Relaxed structures from a DFT study of TiCl adsorbed on Si-terminated TiSi(210) (axes b < c < a)

They can include metastable forms and reference structures, such as a clean host or a free molecule. Learned potentials proposed many of the starting structures, and made any amorphous part.

A slab (ClSi32Ti33, net moment 1.3 μB), relaxed in rev-vdW-DF2 with the first 36 atoms held:
66
Lattice="10.9641 0 0 -4.5495 8.8918 0 0 0 25" pbc="T T F"
Si -0.157 1.901 6
Si 4.657 3.206 6
Si -2.432 6.347 6
Si 2.382 7.652 6
Ti 2.087 3.151 6.142
Ti 6.984 4.295 6.142
Ti -0.188 7.597 6.142
Ti 4.709 8.741 6.142
Ti 1.447 0.019 6.636
Ti 6.344 1.162 6.636
Ti -0.828 4.465 6.636
Ti 4.069 5.608 6.636
Si 3.774 1.107 6.778
Si 8.588 2.413 6.778
Si 1.499 5.553 6.778
Si 6.313 6.859 6.778
Si 8.401 0.67 8.426
Si 2.251 1.975 8.426
Si 6.126 5.116 8.426
Si -0.024 6.421 8.426
Ti -0.319 1.92 8.568
Ti 4.578 3.064 8.568
Ti -2.594 6.366 8.568
Ti 2.303 7.51 8.568
Ti 7.73 3.234 9.062
Ti 1.663 4.377 9.062
Ti 5.455 7.68 9.062
Ti -0.612 8.823 9.062
Si 6.182 1.181 9.204
Si -0.907 4.322 9.204
Si 3.907 5.627 9.204
Si -3.182 8.768 9.204
Si -0.155 0.744 10.852
Si 3.72 3.885 10.852
Si -2.43 5.19 10.852
Si 1.445 8.331 10.852
Ti 8.239 0.66 11.037
Ti 5.955 5.168 10.997
Ti -0.106 6.266 11.043
Ti 2.173 1.825 11.051
Ti 5.315 1.982 11.512
Ti -0.741 3.137 11.529
Ti 3.048 6.443 11.507
Ti -3.022 7.599 11.505
Si 7.646 3.106 11.553
Si 1.512 4.343 11.632
Si -0.756 8.793 11.636
Si 5.359 7.567 11.695
Si 6.101 3.907 13.196
Ti -0.216 0.65 13.367
Ti 3.554 3.91 13.37
Ti -2.554 5.07 13.356
Ti 1.323 8.375 13.363
Si -0.969 7.178 13.52
Si 1.285 2.725 13.555
Si 3.919 8.344 13.559
Ti 7.842 1.904 13.715
Ti 2.962 0.843 13.789
Ti 0.646 5.262 13.78
Ti 5.632 6.263 13.96
Si 2.925 6.287 14.174
Si -3.195 7.677 14.16
Si 5.302 1.901 14.309
Si -1.008 3.198 14.253
Ti 6.954 3.928 15.458
Cl 5.776 5.7 16.448

A slab (ClSi32Ti33, net moment 1.4 μB), relaxed in rev-vdW-DF2 with the first 36 atoms held:
66
Lattice="10.9641 0 0 -4.5495 8.8918 0 0 0 25" pbc="T T F"
Si -0.157 1.901 6
Si 4.657 3.206 6
Si -2.432 6.347 6
Si 2.382 7.652 6
Ti 2.087 3.151 6.142
Ti 6.984 4.295 6.142
Ti -0.188 7.597 6.142
Ti 4.709 8.741 6.142
Ti 1.447 0.019 6.636
Ti 6.344 1.162 6.636
Ti -0.828 4.465 6.636
Ti 4.069 5.608 6.636
Si 3.774 1.107 6.778
Si 8.588 2.413 6.778
Si 1.499 5.553 6.778
Si 6.313 6.859 6.778
Si 8.401 0.67 8.426
Si 2.251 1.975 8.426
Si 6.126 5.116 8.426
Si -0.024 6.421 8.426
Ti -0.319 1.92 8.568
Ti 4.578 3.064 8.568
Ti -2.594 6.366 8.568
Ti 2.303 7.51 8.568
Ti 7.73 3.234 9.062
Ti 1.663 4.377 9.062
Ti 5.455 7.68 9.062
Ti -0.612 8.823 9.062
Si 6.182 1.181 9.204
Si -0.907 4.322 9.204
Si 3.907 5.627 9.204
Si -3.182 8.768 9.204
Si -0.155 0.744 10.852
Si 3.72 3.885 10.852
Si -2.43 5.19 10.852
Si 1.445 8.331 10.852
Ti 8.239 0.66 11.037
Ti 5.955 5.168 10.997
Ti -0.106 6.267 11.043
Ti 2.173 1.825 11.051
Ti 5.315 1.982 11.512
Ti -0.741 3.137 11.529
Ti 3.048 6.443 11.507
Ti -3.022 7.599 11.505
Si 7.646 3.107 11.553
Si 1.512 4.343 11.632
Si -0.756 8.794 11.636
Si 5.359 7.568 11.695
Si 6.101 3.907 13.197
Ti -0.216 0.651 13.367
Ti 3.554 3.91 13.37
Ti -2.554 5.071 13.356
Ti 1.323 8.375 13.364
Si -0.969 7.178 13.52
Si 1.284 2.726 13.555
Si 3.92 8.344 13.559
Ti 7.842 1.904 13.715
Ti 2.963 0.843 13.789
Ti 0.646 5.262 13.78
Ti 5.632 6.263 13.96
Si 2.925 6.287 14.174
Si -3.195 7.678 14.16
Si 5.302 1.9 14.308
Si -1.009 3.199 14.254
Ti 6.96 3.928 15.458
Cl 5.782 5.698 16.449

A slab (ClSi32Ti33, net moment 1.4 μB), relaxed in rev-vdW-DF2 with the first 36 atoms held:
66
Lattice="10.9641 0 0 -4.5495 8.8918 0 0 0 25" pbc="T T F"
Si -0.157 1.901 6
Si 4.657 3.206 6
Si -2.432 6.347 6
Si 2.382 7.652 6
Ti 2.087 3.151 6.142
Ti 6.984 4.295 6.142
Ti -0.188 7.597 6.142
Ti 4.709 8.741 6.142
Ti 1.447 0.019 6.636
Ti 6.344 1.162 6.636
Ti -0.828 4.465 6.636
Ti 4.069 5.608 6.636
Si 3.774 1.107 6.778
Si 8.588 2.413 6.778
Si 1.499 5.553 6.778
Si 6.313 6.859 6.778
Si 8.401 0.67 8.426
Si 2.251 1.975 8.426
Si 6.126 5.116 8.426
Si -0.024 6.421 8.426
Ti -0.319 1.92 8.568
Ti 4.578 3.064 8.568
Ti -2.594 6.366 8.568
Ti 2.303 7.51 8.568
Ti 7.73 3.234 9.062
Ti 1.663 4.377 9.062
Ti 5.455 7.68 9.062
Ti -0.612 8.823 9.062
Si 6.182 1.181 9.204
Si -0.907 4.322 9.204
Si 3.907 5.627 9.204
Si -3.182 8.768 9.204
Si -0.155 0.744 10.852
Si 3.72 3.885 10.852
Si -2.43 5.19 10.852
Si 1.445 8.331 10.852
Ti 2.174 1.82 11.032
Ti 5.951 5.138 11.037
Ti -0.103 6.273 11.042
Ti 8.234 0.683 11.059
Ti 5.33 2.006 11.544
Ti -0.752 3.139 11.504
Ti 3.047 6.445 11.525
Ti -3.01 7.595 11.512
Si 7.638 3.128 11.62
Si 1.503 4.351 11.612
Si -0.744 8.801 11.638
Si 5.359 7.565 11.673
Ti 3.562 3.889 13.262
Ti -2.471 5.088 13.347
Ti -0.21 0.64 13.357
Si 6.179 3.939 13.439
Ti 1.329 8.38 13.378
Si 1.289 2.712 13.495
Si -0.936 7.176 13.531
Si 3.919 8.361 13.554
Ti 2.96 0.849 13.786
Ti 7.876 1.913 13.777
Ti 0.681 5.258 13.782
Ti 5.643 6.362 13.958
Si -0.931 3.187 14.197
Si 2.972 6.246 14.221
Si -3.151 7.684 14.175
Si 5.252 1.891 14.303
Ti 4.53 4.276 15.515
Cl 5.702 6.067 16.482

A slab (ClSi32Ti33, net moment 1.3 μB), relaxed in rev-vdW-DF2 with the first 36 atoms held:
66
Lattice="10.9641 0 0 -4.5495 8.8918 0 0 0 25" pbc="T T F"
Si -0.157 1.901 6
Si 4.657 3.206 6
Si -2.432 6.347 6
Si 2.382 7.652 6
Ti 2.087 3.151 6.142
Ti 6.984 4.295 6.142
Ti -0.188 7.597 6.142
Ti 4.709 8.741 6.142
Ti 1.447 0.019 6.636
Ti 6.344 1.162 6.636
Ti -0.828 4.465 6.636
Ti 4.069 5.608 6.636
Si 3.774 1.107 6.778
Si 8.588 2.413 6.778
Si 1.499 5.553 6.778
Si 6.313 6.859 6.778
Si 8.401 0.67 8.426
Si 2.251 1.975 8.426
Si 6.126 5.116 8.426
Si -0.024 6.421 8.426
Ti -0.319 1.92 8.568
Ti 4.578 3.064 8.568
Ti -2.594 6.366 8.568
Ti 2.303 7.51 8.568
Ti 7.73 3.234 9.062
Ti 1.663 4.377 9.062
Ti 5.455 7.68 9.062
Ti -0.612 8.823 9.062
Si 6.182 1.181 9.204
Si -0.907 4.322 9.204
Si 3.907 5.627 9.204
Si -3.182 8.768 9.204
Si -0.155 0.744 10.852
Si 3.72 3.885 10.852
Si -2.43 5.19 10.852
Si 1.445 8.331 10.852
Ti 8.235 0.667 11.029
Ti 5.956 5.164 10.992
Ti -0.104 6.263 11.047
Ti 2.175 1.82 11.051
Ti 5.314 1.978 11.51
Ti -0.737 3.138 11.519
Ti 3.043 6.443 11.508
Ti -3.025 7.596 11.51
Si 7.645 3.108 11.565
Si 1.516 4.343 11.634
Si -0.758 8.786 11.641
Si 5.353 7.577 11.658
Si 6.106 3.906 13.209
Ti -0.212 0.64 13.366
Ti 3.568 3.917 13.379
Ti -2.56 5.06 13.368
Ti 1.314 8.368 13.369
Si 1.295 2.722 13.543
Si -0.977 7.165 13.534
Si 3.911 8.357 13.542
Ti 7.843 1.92 13.743
Ti 2.954 0.827 13.795
Ti 0.658 5.26 13.787
Ti 5.617 6.294 13.806
Si -0.979 3.193 14.222
Si 2.958 6.286 14.191
Si -3.217 7.647 14.189
Si 5.286 1.9 14.298
Ti 6.934 3.841 15.549
Cl 7.653 4.13 17.64

A slab (ClSi32Ti33, net moment 1.3 μB), relaxed in rev-vdW-DF2 with the first 36 atoms held:
66
Lattice="10.9641 0 0 -4.5495 8.8918 0 0 0 25" pbc="T T F"
Si -0.157 1.901 6
Si 4.657 3.206 6
Si -2.432 6.347 6
Si 2.382 7.652 6
Ti 2.087 3.151 6.142
Ti 6.984 4.295 6.142
Ti -0.188 7.597 6.142
Ti 4.709 8.741 6.142
Ti 1.447 0.019 6.636
Ti 6.344 1.162 6.636
Ti -0.828 4.465 6.636
Ti 4.069 5.608 6.636
Si 3.774 1.107 6.778
Si 8.588 2.413 6.778
Si 1.499 5.553 6.778
Si 6.313 6.859 6.778
Si 8.401 0.67 8.426
Si 2.251 1.975 8.426
Si 6.126 5.116 8.426
Si -0.024 6.421 8.426
Ti -0.319 1.92 8.568
Ti 4.578 3.064 8.568
Ti -2.594 6.366 8.568
Ti 2.303 7.51 8.568
Ti 7.73 3.234 9.062
Ti 1.663 4.377 9.062
Ti 5.455 7.68 9.062
Ti -0.612 8.823 9.062
Si 6.182 1.181 9.204
Si -0.907 4.322 9.204
Si 3.907 5.627 9.204
Si -3.182 8.768 9.204
Si -0.155 0.744 10.852
Si 3.72 3.885 10.852
Si -2.43 5.19 10.852
Si 1.445 8.331 10.852
Ti 8.23 0.718 10.992
Ti 2.17 1.818 11.047
Ti 5.96 5.114 11.029
Ti -0.1 6.266 11.051
Ti 5.317 1.997 11.508
Ti -0.75 3.15 11.51
Ti 3.04 6.424 11.51
Ti -3.012 7.584 11.519
Si 1.517 4.34 11.641
Si 5.371 7.554 11.565
Si -0.758 8.789 11.634
Si 7.627 3.131 11.658
Si 3.831 8.351 13.208
Ti -0.286 0.614 13.369
Ti 3.589 3.922 13.369
Ti -2.487 5.086 13.366
Ti 1.293 8.363 13.379
Si 1.297 2.719 13.534
Si 6.186 3.911 13.542
Si -0.979 7.168 13.543
Ti 5.568 6.366 13.743
Ti 2.933 0.814 13.787
Ti 7.892 1.848 13.806
Ti 0.679 5.273 13.795
Si 5.233 1.84 14.191
Si -0.942 3.201 14.189
Si -3.254 7.639 14.222
Si 3.011 6.346 14.298
Ti 4.655 8.287 15.549
Cl 5.373 8.566 17.643
